Relaxed point defects in NdInO3 (Pnma)

Each is one defect in a periodic cell, named by the atoms that it adds and removes. Nearby atoms may have rearranged, and its site needn't be the most stable one. Unless it was free, the lattice is the bulk crystal's, which may come from another functional.

One interstitial In atom (In17Nd16O48, charge +1), loosely relaxed in r2SCAN:
81
Lattice="0 0 11.2748 -5.9383 -8.1741 5.6374 5.9383 -8.1741 5.6374" pbc="T T T"
Nd -0.32 -1.936 2.848
O 0.917 -3.829 3.122
O -0.362 -6.262 4.704
O -2.231 -3.652 4.744
In 0.891 -4.636 5.054
In -5.821 -8.076 5.737
Nd 3.471 -6.321 5.818
Nd -2.586 -5.986 5.765
In -0.806 -3.038 6.168
O 1.872 -7.865 6.67
O -4.142 -7.477 6.835
O 1.864 -5.01 6.874
O 0.503 -1.595 6.901
O -1.141 -7.675 7.315
O -1.241 -4.69 7.44
O 4.859 -7.699 7.487
O -2.73 -10.185 7.72
O 3.309 -10.209 7.852
Nd -0.442 -10.181 8.434
Nd 0.334 -6.191 8.356
In 2.936 -12.224 8.477
In 2.988 -8.198 8.523
In -2.988 -8.142 8.459
In 2.945 -4.148 8.467
Nd -0.351 -1.885 8.991
O 2.653 -6.216 9.184
O -3.257 -6.106 9.166
O 0.972 -11.72 9.495
O 1.105 -8.688 9.509
O 1.17 -3.551 9.546
O -4.727 -8.807 9.701
O -1.795 -8.754 10.089
O -1.838 -3.48 10.223
O -2.131 -11.855 10.318
O 4.16 -8.809 10.315
O -0.267 -14.283 10.604
O -0.323 -6.11 10.609
Nd 2.285 -10.159 11.119
In -0.104 -8.155 11.213
In -0.143 -12.232 11.256
Nd -3.271 -10.066 11.311
Nd 3.357 -6.191 11.349
In 0.014 -4.084 11.279
Nd -2.658 -6.005 11.392
O 0.079 -10.19 11.949
O 0.298 -2.004 11.862
O 1.913 -4.657 12.141
O 1.754 -7.714 12.34
O 1.724 -12.652 12.383
O -4.154 -7.414 12.45
O -1.298 -7.642 12.895
O -1.287 -4.633 12.903
O -1.194 -12.814 13.016
O 4.678 -7.426 13.083
O 3.521 -10.242 13.195
O -2.695 -10.235 13.497
Nd 0.319 -6.159 13.705
Nd 0.416 -14.183 14.011
In 2.959 -4.089 13.995
In 2.961 -12.204 14.126
In -2.979 -8.108 14.126
In 2.96 -8.145 14.101
Nd -0.413 -10.274 14.234
O -3.29 -6.066 14.824
O 2.454 -6.078 14.956
O 1.119 -11.823 15.136
O 1.252 -8.856 15.136
O -4.652 -8.62 15.339
O -1.745 -8.792 15.747
O -1.797 -11.811 15.803
O 4.13 -8.588 15.91
O -0.287 -14.292 16.238
Nd -3.278 -10.27 16.745
In 0.013 -8.174 16.82
In -0.014 -12.26 16.905
Nd 2.559 -10.177 16.902
In 0.013 -16.244 17.016
O 0.24 -10.209 17.514
O 1.795 -12.619 17.99
O -1.123 -12.632 18.707
Nd 0.381 -14.175 19.646

One interstitial In atom (In17Nd16O48, charge +2, atomic moments summing to 0.8 μB), loosely relaxed in r2SCAN:
81
Lattice="0 0 11.2748 -5.9383 -8.1741 5.6374 5.9383 -8.1741 5.6374" pbc="T T T"
Nd -0.316 -1.879 2.845
O 1.279 -3.23 3.885
O -0.465 -6.356 4.621
O -2.141 -3.645 4.696
In 0.858 -4.871 5.065
In -5.831 -8.085 5.7
Nd -2.628 -6.025 5.728
Nd 3.511 -6.3 5.864
In -0.88 -3.127 6.199
O 1.85 -7.802 6.648
O 0.476 -1.715 6.73
O -4.132 -7.517 6.779
O 1.836 -4.925 6.844
O -1.152 -7.656 7.28
O 4.841 -7.708 7.453
O -1.255 -4.75 7.455
O -2.714 -10.176 7.719
O 3.3 -10.201 7.83
In -2.969 -8.123 8.423
Nd 0.332 -6.216 8.383
In -2.973 -12.224 8.454
In 2.952 -12.231 8.455
Nd -0.441 -10.226 8.472
In 2.974 -8.188 8.504
In 2.946 -4.126 8.461
Nd -0.335 -1.924 8.945
O 2.648 -6.202 9.177
O -3.244 -6.094 9.177
O 1.05 -11.726 9.499
O 1.1 -8.68 9.485
O -4.796 -8.564 9.586
O 1.179 -3.569 9.592
O -1.795 -8.722 10.067
O -1.833 -3.477 10.225
O -1.909 -11.771 10.265
O 4.176 -8.836 10.255
O -0.261 -14.296 10.58
O -0.309 -6.109 10.656
Nd 2.314 -10.15 11.071
Nd -3.309 -10.092 11.165
In -0.101 -8.185 11.189
In -0.076 -12.253 11.28
In -0.012 -4.072 11.302
Nd 3.317 -6.074 11.376
Nd -2.665 -6.038 11.392
O 0.149 -10.188 11.95
O 0.296 -1.997 11.864
O 1.77 -7.703 12.318
O 1.757 -12.673 12.371
O -4.187 -7.466 12.419
O 1.771 -4.656 12.417
O -1.319 -7.677 12.855
O -1.179 -12.841 13.035
O -1.166 -4.571 13.034
O 4.643 -7.424 13.056
O 3.531 -10.272 13.175
O -2.706 -10.268 13.399
Nd 0.291 -6.277 13.666
Nd 0.416 -14.254 14.063
In 2.94 -12.218 14.134
In -2.997 -8.16 14.08
In 2.958 -8.182 14.077
Nd -0.429 -10.304 14.197
O -3.289 -6.092 14.77
O 1.1 -11.821 15.135
O 1.223 -8.836 15.09
O 2.346 -5.989 15.05
O -4.675 -8.643 15.289
O -1.757 -8.848 15.701
O -1.868 -11.852 15.868
O 4.133 -8.601 15.864
O -0.34 -14.268 16.267
Nd -3.283 -10.24 16.771
In -0.016 -8.226 16.818
In -0.02 -12.247 16.911
Nd 2.562 -10.17 16.894
In -0.032 -16.242 16.992
O 0.257 -10.22 17.54
O 1.821 -12.637 17.966
O -1.154 -12.649 18.705
Nd 0.38 -14.183 19.625

O in place of one Nd atom (In16Nd15O49, charge +1, atomic moments summing to 1.7 μB), loosely relaxed in r2SCAN:
80
Lattice="0 0 11.2748 -5.9383 -8.1741 5.6374 5.9383 -8.1741 5.6374" pbc="T T T"
Nd -0.356 -2.108 2.938
O 1.171 -3.659 3.914
O -1.758 -3.519 4.505
O -0.284 -6.121 4.979
In -5.831 -8.126 5.62
Nd 3.288 -6.158 5.627
In 0.026 -0.155 5.634
In -0.006 -8.153 5.673
In 0.012 -4.098 5.672
Nd -2.574 -6.143 5.76
O 0.345 -2.105 6.411
O -3.934 -7.865 6.535
O 1.822 -7.64 6.738
O 1.929 -4.59 6.727
O 4.594 -7.764 7.2
O -1.15 -7.691 7.429
O -1.126 -4.576 7.423
O -2.662 -10.252 7.819
O 3.285 -10.198 7.756
Nd 0.291 -6.135 8.406
In 2.902 -8.175 8.519
In -3.093 -8.113 8.483
Nd -0.401 -10.148 8.603
In 2.908 -4.073 8.551
Nd -0.406 -2.128 8.62
O -3.115 -6.126 9.176
O 2.628 -6.124 9.184
O 1.117 -11.753 9.453
O -4.721 -8.887 9.631
O 1.165 -8.73 9.607
O 1.156 -3.551 9.605
O -1.816 -8.737 10.194
O 4.179 -8.689 10.16
O -1.826 -3.55 10.199
O -1.792 -11.897 10.289
O -0.305 -14.303 10.62
O -0.276 -6.143 10.64
Nd -3.299 -10.311 11.16
Nd 2.613 -10.27 11.182
In 0.121 -12.334 11.271
In -0.038 -8.213 11.306
In -0.032 -4.074 11.307
Nd -2.594 -6.13 11.374
Nd 3.236 -6.116 11.423
O 0.269 -10.294 11.992
O 0.283 -2.016 11.967
O 2.033 -12.566 12.148
O -4.189 -7.604 12.339
O 1.773 -7.661 12.356
O 1.768 -4.625 12.388
O 4.755 -7.533 12.812
O -1.178 -7.675 13.037
O -1.19 -4.619 13.029
O -0.916 -12.93 13.395
O -2.605 -10.282 13.393
O 3.28 -10.206 13.408
In 2.986 -8.188 14.037
Nd 0.362 -6.137 14.004
O -0.209 -14.004 14.083
In 2.851 -12.32 14.109
In -2.992 -8.197 14.077
Nd -0.343 -10.126 14.244
O 2.71 -6.148 14.689
O -3.286 -6.135 14.798
O -4.82 -8.681 15.08
O 1.168 -8.576 15.182
O 1.236 -11.519 15.284
O -0.393 -14.07 15.381
O -1.776 -8.704 15.795
O 4.173 -8.629 15.784
O -1.802 -11.687 15.863
Nd 2.648 -10.131 16.786
In 0.014 -12.097 16.92
Nd -3.332 -10.16 16.858
O 0.343 -10.148 17.678
O 1.726 -12.858 17.979
O -1.18 -12.868 18.506
Nd 0.371 -14.312 19.603
In -2.947 -12.269 19.721
In 2.945 -12.265 19.721

O in place of one Nd atom (In16Nd15O49, charge -1), loosely relaxed in r2SCAN:
80
Lattice="0 0 11.2748 -5.9383 -8.1741 5.6374 5.9383 -8.1741 5.6374" pbc="T T T"
Nd -0.386 -2.097 2.921
O 1.092 -3.733 3.843
O -1.771 -3.497 4.529
O -0.411 -6.13 5.003
In 0.055 -0.108 5.62
In -0.046 -8.164 5.678
In -5.905 -8.131 5.705
In -0.044 -4.094 5.672
Nd -2.659 -6.127 5.816
Nd 3.397 -6.137 5.829
O 0.337 -2.096 6.402
O -3.959 -7.907 6.557
O 1.752 -4.628 6.735
O 1.74 -7.624 6.751
O 4.574 -7.787 7.183
O -1.24 -7.627 7.454
O -1.233 -4.615 7.456
O -2.649 -10.279 7.726
O 3.236 -10.251 7.819
Nd 0.366 -6.121 8.319
In 2.937 -12.264 8.501
In -3.102 -8.256 8.455
In 2.983 -8.158 8.472
Nd -0.387 -10.177 8.625
Nd -0.39 -2.092 8.62
O -3.645 -6.127 9.213
O 2.641 -6.131 9.174
O 1.123 -11.728 9.544
O 1.165 -8.675 9.566
O 1.156 -3.603 9.552
O -4.677 -8.995 9.659
O -1.755 -11.715 10.097
O -1.866 -8.677 10.208
O 4.173 -8.66 10.193
O -1.872 -3.578 10.213
O -0.408 -6.131 10.527
O -0.252 -14.306 10.57
Nd -3.272 -10.332 11.218
Nd 2.573 -10.22 11.152
In 0.032 -12.306 11.348
In -0.024 -8.132 11.28
In -0.028 -4.128 11.278
Nd 3.357 -6.116 11.372
Nd -2.606 -6.139 11.52
O 0.265 -10.169 11.965
O 0.263 -2.092 11.959
O 1.984 -12.525 12.194
O 1.795 -7.581 12.338
O 1.804 -4.652 12.328
O -4.163 -7.633 12.414
O -1.354 -12.681 12.83
O 4.774 -7.553 12.858
O -1.197 -7.608 13.021
O -1.198 -4.658 13.016
O 3.283 -10.152 13.363
O -2.69 -10.194 13.461
In -2.949 -12.279 14.106
In 2.836 -12.175 14.095
In -2.999 -8.178 14.142
In 2.985 -8.139 14.058
Nd 0.394 -6.128 14.078
In 2.984 -4.113 14.065
Nd -0.375 -10.156 14.2
O 0.752 -14.298 14.759
O -3.286 -6.133 14.83
O 2.732 -6.125 14.792
O 1.1 -8.524 15.127
O -4.81 -8.718 15.18
O 1.262 -11.434 15.304
O 4.193 -8.714 15.716
O -1.774 -11.798 15.847
O -1.766 -8.775 15.805
O 0.195 -14.304 16.075
Nd -3.367 -10.228 16.793
In 0.059 -12.149 16.902
Nd 2.671 -10.082 16.851
O 0.341 -10.161 17.68
O 1.773 -12.819 18.051
O -1.156 -12.866 18.514
Nd 0.348 -14.306 19.623

O in place of one Nd atom (In16Nd15O49, charge -3), loosely relaxed in r2SCAN:
80
Lattice="0 0 11.2748 -5.9383 -8.1741 5.6374 5.9383 -8.1741 5.6374" pbc="T T T"
Nd -0.418 -2.103 2.906
O 1.128 -3.683 3.872
O -1.774 -3.482 4.521
O -0.412 -6.13 4.985
In -0.018 -4.077 5.64
In 0.03 -0.091 5.612
Nd 3.383 -6.14 5.836
Nd -2.621 -6.124 5.91
O 0.344 -2.063 6.388
O -3.961 -7.923 6.484
O 1.767 -7.658 6.719
O 1.752 -4.648 6.733
O 4.585 -7.784 7.179
O -1.125 -7.778 7.406
O -1.126 -4.47 7.411
O -2.702 -10.231 7.738
O 3.204 -10.248 7.827
In -3.142 -8.184 8.432
Nd 0.226 -6.123 8.38
In 2.954 -8.151 8.464
In 2.957 -4.117 8.453
Nd -0.423 -10.149 8.579
Nd -0.425 -2.13 8.59
O -2.767 -6.124 8.763
O 2.57 -6.138 9.175
O 1.112 -11.714 9.502
O -4.699 -8.99 9.643
O 1.135 -8.676 9.573
O 1.125 -3.615 9.565
O -1.763 -11.663 10.101
O 4.145 -8.675 10.181
O -1.892 -8.635 10.225
O -1.894 -3.611 10.228
O -0.304 -14.308 10.497
O -0.364 -6.129 10.634
Nd 2.544 -10.236 11.13
Nd -2.795 -6.136 11.109
Nd -3.29 -10.284 11.203
In 0.015 -16.301 11.283
In 0.007 -12.312 11.291
In -0.048 -8.138 11.309
In -0.055 -4.121 11.314
Nd 3.345 -6.103 11.361
O 0.244 -10.188 11.947
O 0.241 -2.072 11.945
O 1.976 -12.507 12.122
O 1.804 -7.595 12.338
O 1.814 -4.627 12.337
O -4.138 -7.629 12.383
O -1.35 -12.698 12.821
O 4.739 -7.607 12.925
O -1.101 -7.734 13.136
O -1.096 -4.532 13.139
O 3.241 -10.193 13.363
O -2.725 -10.203 13.456
Nd 0.397 -6.134 14.045
In 2.792 -12.241 14.073
In 2.976 -8.158 14.062
In -2.995 -8.137 14.126
In -2.987 -4.135 14.123
Nd -0.411 -10.139 14.174
O 2.701 -6.123 14.807
O -3.319 -6.135 14.904
O -4.813 -8.754 15.147
O 1.12 -8.548 15.131
O 1.242 -11.417 15.276
O 1.069 -14.285 15.567
O 4.175 -8.758 15.723
O -1.815 -11.809 15.84
O -1.771 -8.8 15.79
O -0.148 -14.306 16.498
Nd -3.395 -10.219 16.777
In 0.045 -12.169 16.874
Nd 2.651 -10.127 16.854
In -0.025 -8.182 16.912
O 0.34 -10.194 17.651
O 1.805 -12.81 18.017
O -1.179 -12.781 18.583
Nd 0.358 -14.292 19.531
In -2.963 -12.266 19.716

O in place of one Nd atom (In16Nd15O49, charge -5), loosely relaxed in r2SCAN:
80
Lattice="0 0 11.2748 -5.9383 -8.1741 5.6374 5.9383 -8.1741 5.6374" pbc="T T T"
In 2.943 -4.085 2.849
Nd -0.436 -1.939 2.951
O 1.07 -3.608 3.828
O -1.752 -3.352 4.462
O -0.463 -6.129 4.861
In -0.061 -4.121 5.607
In -5.883 -8.129 5.68
Nd -2.788 -6.138 5.82
Nd 3.43 -6.123 5.826
O -3.852 -8.139 6.282
O 0.234 -2.042 6.314
O 1.84 -4.503 6.549
O 1.81 -7.705 6.584
O 4.642 -7.779 7.248
O -1.174 -7.707 7.377
O -1.161 -4.56 7.38
O -2.755 -10.19 7.847
O 3.195 -10.215 7.759
O -4.099 -6.123 7.759
In 2.885 -8.145 8.399
In 2.887 -4.112 8.398
In 2.893 -12.211 8.536
In -3.18 -7.906 8.455
Nd -0.499 -10.164 8.559
Nd 0.02 -6.14 8.638
Nd -0.492 -2.103 8.563
O 2.503 -6.125 9.089
O 1.009 -11.732 9.419
O -2.235 -6.133 9.449
O 1.086 -8.644 9.535
O 1.081 -3.628 9.53
O -4.703 -8.824 9.646
O -1.8 -11.735 10.171
O -1.809 -8.751 10.213
O 4.1 -8.569 10.158
O -1.814 -3.517 10.217
O -0.263 -14.309 10.521
O -0.079 -6.134 10.988
Nd -3.359 -10.283 11.145
In 0.065 -12.31 11.317
Nd 2.601 -10.131 11.256
In -5.925 -8.155 11.257
In -0.051 -8.237 11.343
Nd 3.327 -6.133 11.287
In -0.051 -4.03 11.342
Nd -2.515 -6.129 11.614
O 2.104 -12.294 11.892
O 0.278 -10.204 12.016
O 0.269 -2.064 12.016
O 1.848 -4.563 12.347
O 1.849 -7.7 12.355
O -4.137 -7.641 12.399
O -1.288 -12.654 12.886
O 4.74 -7.729 13.039
O -1.204 -7.665 13.093
O -1.206 -4.602 13.091
O -2.74 -10.216 13.396
O 3.188 -10.252 13.488
Nd 0.382 -6.13 13.946
In 2.764 -12.526 14.089
In 2.95 -8.172 14.13
Nd -0.439 -10.312 14.226
In -3.048 -8.22 14.171
O -3.361 -6.128 14.792
O 2.639 -6.128 14.834
O -4.901 -8.746 15.088
O 1.081 -8.654 15.114
O 1.233 -11.607 15.274
O -1.754 -8.892 15.74
O -1.838 -11.852 15.791
O 4.14 -8.71 15.811
O -0.327 -14.304 16.596
Nd 2.58 -10.17 16.781
In 0.012 -12.277 16.884
Nd -3.35 -10.291 16.883
In -0.058 -8.138 16.885
O 0.239 -10.215 17.586
O 1.812 -12.773 18.019
O -1.207 -12.702 18.661
Nd 0.32 -14.288 19.513

O in place of one Nd atom (In16Nd15O49, charge -2, atomic moments summing to 0.9 μB), loosely relaxed in r2SCAN:
80
Lattice="0 0 11.2748 -5.9383 -8.1741 5.6374 5.9383 -8.1741 5.6374" pbc="T T T"
Nd -0.381 -2.08 2.928
O 1.114 -3.695 3.86
O -1.767 -3.519 4.515
O -0.387 -6.131 4.978
In 0.036 -0.112 5.629
In -0.024 -8.166 5.665
In -0.022 -4.094 5.661
Nd -2.631 -6.133 5.817
Nd 3.383 -6.132 5.827
O 0.337 -2.09 6.399
O -3.957 -7.883 6.545
O 1.756 -4.632 6.744
O 1.748 -7.621 6.757
O 4.566 -7.784 7.171
O -1.174 -7.673 7.423
O -1.173 -4.583 7.422
O 3.242 -10.259 7.799
O -2.665 -10.236 7.754
Nd 0.338 -6.126 8.342
In 2.94 -12.279 8.468
In 2.983 -8.164 8.472
In -3.101 -8.135 8.482
Nd -0.4 -10.157 8.617
Nd -0.401 -2.104 8.617
O -3.134 -6.129 9.17
O 2.638 -6.128 9.183
O 1.12 -11.739 9.518
O 1.186 -8.695 9.583
O 1.178 -3.573 9.574
O -4.676 -8.956 9.666
O -1.75 -11.709 10.097
O -1.819 -8.703 10.218
O 4.173 -8.71 10.184
O -1.824 -3.558 10.221
O -0.269 -14.305 10.551
O -0.285 -6.132 10.596
Nd -3.272 -10.315 11.194
Nd 2.587 -10.262 11.173
In 0.036 -16.294 11.333
In 0.034 -12.315 11.336
In -0.006 -8.16 11.3
In -0.008 -4.101 11.296
Nd -2.594 -6.132 11.383
Nd 3.314 -6.128 11.394
O 0.284 -10.195 11.978
O 0.284 -2.066 11.972
O 1.987 -12.548 12.175
O -4.167 -7.602 12.372
O 1.8 -7.611 12.37
O 1.806 -4.638 12.359
O -1.37 -12.667 12.81
O 4.76 -7.581 12.891
O -1.173 -7.628 13.028
O -1.173 -4.631 13.026
O -2.693 -10.179 13.438
O 3.269 -10.201 13.394
In -2.954 -12.27 14.106
In 2.835 -12.3 14.119
In -2.996 -8.155 14.108
In 2.989 -8.162 14.074
Nd 0.388 -6.127 14.055
Nd -0.379 -10.176 14.208
O 0.168 -14.302 14.824
O -3.294 -6.129 14.841
O 2.717 -6.127 14.79
O 1.122 -8.568 15.145
O -4.814 -8.697 15.153
O 1.26 -11.478 15.303
O 4.193 -8.724 15.729
O -1.769 -11.729 15.825
O -1.764 -8.743 15.789
O -0.185 -14.305 16.173
Nd -3.351 -10.174 16.811
Nd 2.668 -10.117 16.829
In 0.036 -12.148 16.906
O 0.339 -10.17 17.674
O 1.771 -12.837 18.007
O -1.176 -12.856 18.53
Nd 0.354 -14.305 19.607
In -2.949 -12.269 19.712

O in place of one Nd atom (In16Nd15O49, charge -4, atomic moments summing to 0.9 μB), loosely relaxed in r2SCAN:
80
Lattice="0 0 11.2748 -5.9383 -8.1741 5.6374 5.9383 -8.1741 5.6374" pbc="T T T"
In 2.934 -4.089 2.824
Nd -0.431 -1.956 2.954
O 1.056 -3.643 3.809
O -1.76 -3.381 4.468
O -0.469 -6.129 4.884
In -0.055 -4.101 5.605
In -5.916 -8.144 5.674
Nd 3.421 -6.125 5.83
Nd -2.726 -6.134 5.85
O 0.256 -2.04 6.317
O -3.893 -8.062 6.367
O 1.8 -7.701 6.603
O 1.821 -4.525 6.577
O 4.642 -7.774 7.256
O -1.183 -7.708 7.357
O -1.177 -4.559 7.357
O -2.745 -10.207 7.804
O 3.198 -10.223 7.775
O -4.001 -6.127 8.061
In 2.897 -8.143 8.415
In 2.898 -4.114 8.413
In 2.908 -12.234 8.527
Nd -0.475 -10.197 8.548
In -3.111 -8.072 8.461
Nd 0.072 -6.135 8.552
Nd -0.469 -2.067 8.552
O 2.502 -6.127 9.097
O -2.265 -6.132 9.344
O 1.061 -11.698 9.481
O 1.088 -8.663 9.524
O 1.079 -3.614 9.516
O -4.694 -8.853 9.66
O -1.811 -11.743 10.16
O -1.818 -8.766 10.193
O 4.089 -8.592 10.179
O -1.821 -3.5 10.195
O -0.258 -14.308 10.536
O -0.164 -6.134 10.863
Nd -3.355 -10.299 11.17
Nd 2.561 -10.175 11.205
In 0.027 -12.294 11.311
In -0.048 -8.219 11.319
Nd 3.337 -6.131 11.276
In -0.047 -4.047 11.32
Nd -2.56 -6.13 11.558
O 2.055 -12.37 11.989
O 0.254 -10.197 12.007
O 0.25 -2.068 12.011
O 1.831 -7.674 12.333
O 1.829 -4.593 12.329
O -4.144 -7.627 12.413
O -1.292 -12.66 12.893
O -1.227 -7.632 13.046
O -1.229 -4.638 13.045
O 4.765 -7.736 13.057
O -2.74 -10.208 13.41
O 3.2 -10.23 13.441
Nd 0.381 -6.133 13.962
In 2.828 -12.362 14.092
In 2.94 -8.169 14.102
Nd -0.436 -10.294 14.226
In -3.035 -8.197 14.166
O -3.351 -6.128 14.832
O 2.648 -6.128 14.826
O -4.853 -8.775 15.146
O 1.063 -8.614 15.09
O 1.241 -11.576 15.285
O -1.762 -8.864 15.745
O -1.847 -11.829 15.808
O 4.127 -8.7 15.801
O -0.321 -14.304 16.576
Nd -3.382 -10.253 16.837
Nd 2.583 -10.154 16.808
In 0.009 -16.328 16.892
In 0.007 -12.278 16.88
In -0.053 -8.157 16.882
O 0.258 -10.217 17.588
O 1.807 -12.785 18.031
O -1.183 -12.691 18.678
Nd 0.311 -14.286 19.519

O in place of one In atom (In15Nd16O49, charge +1, atomic moments summing to 1.8 μB), loosely relaxed in r2SCAN:
80
Lattice="0 0 11.2748 -5.9383 -8.1741 5.6374 5.9383 -8.1741 5.6374" pbc="T T T"
Nd -0.312 -1.949 2.652
In -2.948 -4.079 2.847
O 1.155 -3.433 3.898
O -1.935 -3.683 4.694
O -0.279 -6.07 4.973
O -5.492 -7.643 5.598
In 0.012 -3.993 5.631
In 0.014 -0.041 5.634
In -0.055 -8.149 5.657
Nd 3.384 -6.314 5.747
Nd -2.553 -5.954 5.68
O -4.321 -7.571 6.423
O 0.351 -2.007 6.425
O 1.847 -4.63 6.661
O 1.736 -7.641 6.782
O -1.336 -7.503 7.278
O -1.169 -4.53 7.379
O 4.696 -7.783 7.477
O -2.704 -10.187 7.713
O 3.254 -10.244 7.805
Nd 0.348 -6.041 8.262
In 2.985 -4.129 8.429
In -2.884 -8.199 8.544
In 2.863 -8.222 8.534
Nd -0.373 -10.397 8.565
Nd -0.427 -1.96 8.745
O -3.282 -6.169 9.136
O 2.629 -6.164 9.173
O -4.836 -8.552 9.375
O 1.153 -3.596 9.471
O 1.078 -11.953 9.571
O 1.156 -8.888 9.583
O -1.778 -11.888 10.221
O -1.745 -8.89 10.163
O 4.108 -8.661 10.24
O -1.848 -3.593 10.248
O -0.339 -6.173 10.487
O 0.043 -14.534 10.763
Nd -3.316 -10.329 11.198
Nd 2.63 -10.192 11.242
In -0.001 -8.188 11.241
In 0.038 -4.167 11.248
In 0.004 -12.186 11.402
Nd 3.359 -6.147 11.393
Nd -2.595 -6.046 11.402
O 0.332 -2.156 11.821
O 0.334 -10.206 12.055
O 1.821 -7.685 12.321
O -4.12 -7.603 12.311
O 1.791 -4.714 12.387
O 1.754 -12.826 12.458
O -1.165 -7.589 12.922
O -1.2 -12.98 12.95
O 4.781 -7.633 13.026
O -1.158 -4.615 13.013
O -2.588 -10.254 13.375
O 3.259 -10.196 13.464
Nd 0.357 -14.397 14.035
In -2.892 -8.165 14.007
Nd 0.363 -6.145 14.01
In 2.961 -12.26 14.127
In 2.935 -8.143 14.083
In 2.927 -4.085 14.087
Nd -0.348 -10.186 14.292
O -3.219 -6.146 14.728
O 2.67 -6.104 14.8
O -4.679 -8.687 15.025
O 1.08 -8.572 15.145
O 1.186 -11.688 15.238
O -1.824 -11.747 15.814
O -1.788 -8.696 15.771
O 3.956 -8.585 15.871
O -0.29 -14.299 16.245
Nd -3.41 -10.177 16.715
Nd 2.596 -10.183 16.832
In -0.022 -12.244 16.916
O 0.288 -10.184 17.609
O 1.774 -12.775 18.041
O -1.137 -12.74 18.69
Nd 0.445 -14.318 19.567

O in place of one In atom (In15Nd16O49, charge -1), loosely relaxed in r2SCAN:
80
Lattice="0 0 11.2748 -5.9383 -8.1741 5.6374 5.9383 -8.1741 5.6374" pbc="T T T"
Nd -0.382 -1.939 2.901
O 1.171 -3.56 3.874
O -1.805 -3.607 4.538
O -0.319 -6.148 4.949
In 0.02 -8.165 5.638
In 0.026 -4.113 5.585
Nd -2.624 -6.176 5.718
Nd 3.492 -6.25 5.85
O 0.298 -2.03 6.246
O -3.938 -7.738 6.726
O 1.821 -7.716 6.732
O 1.829 -4.618 6.727
O -1.065 -7.696 7.424
O -1.106 -4.521 7.408
O 4.695 -7.744 7.511
O 3.237 -10.255 7.814
O -2.629 -10.233 7.809
Nd 0.388 -6.113 8.302
Nd -0.386 -2.244 8.436
Nd -0.34 -10.266 8.5
In -2.893 -8.153 8.494
In 2.934 -8.184 8.527
O -3.266 -6.101 9.139
O 2.593 -6.113 9.176
O 1.161 -11.771 9.515
O -4.754 -8.658 9.545
O 1.152 -8.776 9.576
O 1.189 -3.497 9.58
O -1.774 -11.641 10.16
O -1.788 -3.508 10.168
O 4.058 -8.66 10.306
O -1.857 -8.627 10.289
O -0.292 -0.742 10.433
O -0.325 -6.135 10.53
O -0.276 -14.166 10.723
Nd 2.603 -10.279 11.129
Nd -3.363 -10.226 11.13
In -0.024 -12.185 11.32
In 0.004 -8.176 11.269
Nd -2.617 -6.128 11.348
In 0.022 -4.138 11.296
Nd 3.368 -6.132 11.358
O 0.328 -10.208 12.037
O 0.407 -2.293 12.165
O 1.857 -12.766 12.321
O 1.774 -7.608 12.345
O -4.154 -7.611 12.405
O 1.826 -4.74 12.419
O 4.72 -7.537 12.948
O -1.213 -4.77 12.972
O -1.159 -12.792 13.073
O -1.069 -7.712 13.072
O -2.73 -10.169 13.399
O 3.286 -10.198 13.379
Nd 0.398 -14.515 13.724
In 2.962 -8.167 13.995
In -2.911 -8.126 14.026
Nd 0.427 -6.134 13.986
In 2.916 -12.259 14.103
In -2.958 -12.238 14.134
In -2.959 -4.128 14.07
In 2.989 -4.119 14.113
Nd -0.394 -10.175 14.256
O -3.344 -6.162 14.775
O 2.748 -6.168 14.856
O -5.252 -8.474 14.993
O 1.198 -11.603 15.19
O 1.227 -8.675 15.188
O -1.885 -8.603 15.826
O 4.219 -8.503 15.831
O -1.832 -11.633 15.861
O -0.3 -14.294 16.072
In -0.002 -12.309 16.838
In -0.001 -16.287 16.905
Nd 2.581 -10.259 16.862
Nd -3.447 -10.06 16.946
O 0.289 -10.217 17.547
O 1.896 -12.641 17.861
O -1.113 -12.742 18.649
Nd 0.254 -14.281 19.826

O in place of one In atom (In15Nd16O49, charge -3), loosely relaxed in r2SCAN:
80
Lattice="0 0 11.2748 -5.9383 -8.1741 5.6374 5.9383 -8.1741 5.6374" pbc="T T T"
Nd -0.399 -2.02 2.849
O 1.196 -3.553 3.877
O -1.83 -3.65 4.59
O -0.27 -6.095 4.961
In 0.042 -4.068 5.61
Nd -2.559 -6.123 5.715
Nd 3.404 -6.227 5.878
O 0.317 -2.017 6.249
O -3.922 -7.709 6.658
O 1.723 -7.62 6.825
O 1.834 -4.602 6.765
O -1.109 -7.609 7.357
O -1.106 -4.522 7.4
O 4.635 -7.725 7.497
O -2.609 -10.241 7.716
O 3.2 -10.274 7.898
Nd 0.388 -6.082 8.308
In -2.891 -8.179 8.437
Nd -0.337 -10.272 8.545
Nd -0.295 -2.125 8.506
In 2.923 -8.177 8.55
O -3.249 -6.133 9.12
O 2.61 -6.109 9.221
O -4.784 -8.683 9.411
O 1.189 -11.677 9.641
O 1.16 -8.76 9.587
O 1.201 -3.549 9.576
O -1.727 -8.753 10.128
O -1.765 -11.667 10.183
O -1.762 -3.579 10.194
O 4.101 -8.698 10.275
O -0.304 -6.135 10.538
O -0.266 -14.171 11.002
Nd -3.342 -10.18 11.124
Nd 2.628 -10.261 11.177
In 0.014 -8.175 11.277
Nd -2.576 -6.086 11.338
In 0.06 -4.145 11.314
In -0.027 -12.138 11.378
Nd 3.415 -6.143 11.407
O 0.355 -10.168 12.092
O -3.96 -7.79 12.085
O 0.323 -2.218 12.054
O 1.889 -12.737 12.341
O 1.819 -7.633 12.314
O 1.812 -4.776 12.441
O 4.734 -7.65 12.906
O -1.164 -7.54 12.934
O -1.172 -4.649 13.059
O -1.098 -12.728 13.176
O -2.588 -10.237 13.319
O 3.306 -10.201 13.448
Nd 0.405 -14.552 13.63
In -2.914 -8.161 13.953
In 2.92 -8.198 14.037
Nd 0.437 -6.144 14.007
In 2.949 -12.261 14.12
In -2.926 -12.243 14.175
Nd -0.399 -10.236 14.321
O -3.414 -6.167 14.777
O 2.838 -6.13 14.819
O -4.677 -8.719 14.88
O 0.997 -8.495 15.013
O 1.237 -11.604 15.26
O 4.954 -8.525 15.571
O -1.793 -8.591 15.774
O -1.835 -11.633 15.935
O -0.291 -14.294 16.048
O 3.556 -8.435 16.086
In 0.044 -16.279 16.837
Nd -3.552 -9.913 16.786
In 0.008 -12.344 16.918
In 0.025 -8.168 16.902
Nd 2.624 -10.384 16.952
O 0.339 -10.213 17.581
O 1.953 -12.643 17.863
O -1.037 -12.869 18.72
In -2.905 -12.266 19.709
In 2.904 -12.345 19.767
Nd 0.141 -14.745 20.16
